Relaxed crystal structures

AlMoBr8 (Cmcm), relaxed in r2SCAN+U+rVV10:
{"group": "Cmcm", "cell": {"a": 8.028, "b": 17.798, "c": 8.581}, "sites": [["Al", "4c", 0, 0.1857, 0.25], ["Mo", "4c", 0, 0.3902, 0.25], ["Br", "8f", 0, 0.1155, 0.0295], ["Br", "8f", 0, 0.3682, 0.5282], ["Br", "8g", 0.2208, 0.4818, 0.25], ["Br", "8g", 0.2267, 0.271, 0.25]]}

Rb2MoBr6 (Fm-3m), relaxed in r2SCAN+U+rVV10:
{"group": "Fm-3m", "cell": {"a": 10.455}, "sites": [["Mo", "4a", 0, 0, 0], ["Rb", "8c", 0.25, 0.25, 0.25], ["Br", "24e", 0.2443, 0, 0]]}

MoIBr2 (Cmcm), relaxed in r2SCAN+U+rVV10:
{"group": "Cmcm", "cell": {"a": 11.565, "b": 6.921, "c": 6.548}, "sites": [["Mo", "4a", 0, 0, 0], ["I", "4c", 0, 0.3319, 0.25], ["Br", "8g", 0.1558, 0.8579, 0.25]]}

MoI3 (P63/mcm), relaxed in r2SCAN+U+rVV10:
{"group": "P6_3/mcm", "cell": {"a": 7.133, "c": 6.811}, "sites": [["Mo", "2b", 0, 0, 0], ["I", "6g", 0.3169, 0, 0.25]]}

RbMoBr3 (C2/c), relaxed in r2SCAN+U+rVV10:
{"group": "C2/c", "cell": {"a": 7.479, "b": 12.611, "c": 7.044, "beta": 95.12}, "sites": [["Mo", "4a", 0, 0, 0], ["Rb", "4e", 0, 0.6678, 0.25], ["Br", "4e", 0, 0.1607, 0.25], ["Br", "8f", 0.2666, 0.9109, 0.335]]}

ScMoIBr5 (Pmma), relaxed in r2SCAN+U+rVV10:
{"group": "Pmma", "cell": {"a": 6.59, "b": 11.489, "c": 6.792}, "sites": [["Mo", "2a", 0, 0, 0], ["Sc", "2d", 0, 0.5, 0.5], ["I", "2e", 0.25, 0, 0.3364], ["Br", "4k", 0.25, 0.1568, 0.8567], ["Br", "2f", 0.25, 0.5, 0.8067], ["Br", "4k", 0.25, 0.6562, 0.3465]]}

ScMoI2Br4 (Pmma), relaxed in r2SCAN+U+rVV10:
{"group": "Pmma", "cell": {"a": 6.636, "b": 11.991, "c": 6.719}, "sites": [["Mo", "2a", 0, 0, 0], ["Sc", "2d", 0, 0.5, 0.5], ["Br", "2e", 0.25, 0, 0.3027], ["I", "4k", 0.25, 0.1632, 0.8255], ["Br", "2f", 0.25, 0.5, 0.8084], ["Br", "4k", 0.25, 0.6492, 0.3431]]}

RbMoBr4 (P4/mmm), relaxed in r2SCAN+U+rVV10:
{"group": "P4/mmm", "cell": {"a": 5.168, "c": 8.51}, "sites": [["Mo", "1a", 0, 0, 0], ["Rb", "1d", 0.5, 0.5, 0.5], ["Br", "2f", 0, 0.5, 0], ["Br", "2g", 0, 0, 0.3057]]}

ZrMoI2Br4 (C2/m), relaxed in r2SCAN+U+rVV10:
{"group": "C2/m", "cell": {"a": 7.095, "b": 11.68, "c": 6.29, "beta": 90.74}, "sites": [["Mo", "2a", 0, 0, 0], ["Zr", "2c", 0, 0, 0.5], ["I", "4i", 0.3349, 0, 0.2495], ["Br", "8j", 0.8541, 0.1601, 0.2468]]}

Rb3Mo2Br9 (R3m), relaxed in r2SCAN+U+rVV10:
{"group": "R3m", "cell": {"a": 7.415, "c": 28.111}, "sites": [["Mo", "3a", 0, 0, 0.383], ["Mo", "3a", 0, 0, 0.5007], ["Rb", "3a", 0, 0, -0.0126], ["Rb", "3a", 0, 0, 0.2295], ["Rb", "3a", 0, 0, 0.7744], ["Br", "9b", 0.1654, 0.8346, 0.3325], ["Br", "9b", 0.8348, 0.1652, 0.4418], ["Br", "9b", 0.1685, 0.8315, 0.5489]]}

ScMoI2Br4 (Pmma), relaxed in r2SCAN+rVV10:
{"group": "Pmma", "cell": {"a": 6.533, "b": 11.978, "c": 6.701}, "sites": [["Mo", "2a", 0, 0, 0], ["Sc", "2d", 0, 0.5, 0.5], ["Br", "2e", 0.25, 0, 0.3023], ["I", "4k", 0.25, 0.1623, 0.826], ["Br", "2f", 0.25, 0.5, 0.8107], ["Br", "4k", 0.25, 0.6502, 0.3421]]}

GaMoI2Br4 (Pmma), relaxed in r2SCAN+U+rVV10:
{"group": "Pmma", "cell": {"a": 6.425, "b": 11.962, "c": 6.695}, "sites": [["Mo", "2a", 0, 0, 0], ["Ga", "2d", 0, 0.5, 0.5], ["Br", "2e", 0.25, 0, 0.3081], ["I", "4k", 0.25, 0.1659, 0.8232], ["Br", "2f", 0.25, 0.5, 0.796], ["Br", "4k", 0.25, 0.643, 0.3482]]}

InMoI2Br4 (Pmma), relaxed in r2SCAN+U+rVV10:
{"group": "Pmma", "cell": {"a": 6.706, "b": 11.976, "c": 6.736}, "sites": [["Mo", "2a", 0, 0, 0], ["In", "2d", 0, 0.5, 0.5], ["Br", "2e", 0.25, 0, 0.3005], ["I", "4k", 0.25, 0.1627, 0.8259], ["Br", "2f", 0.25, 0.5, 0.8134], ["Br", "4k", 0.25, 0.6521, 0.3399]]}
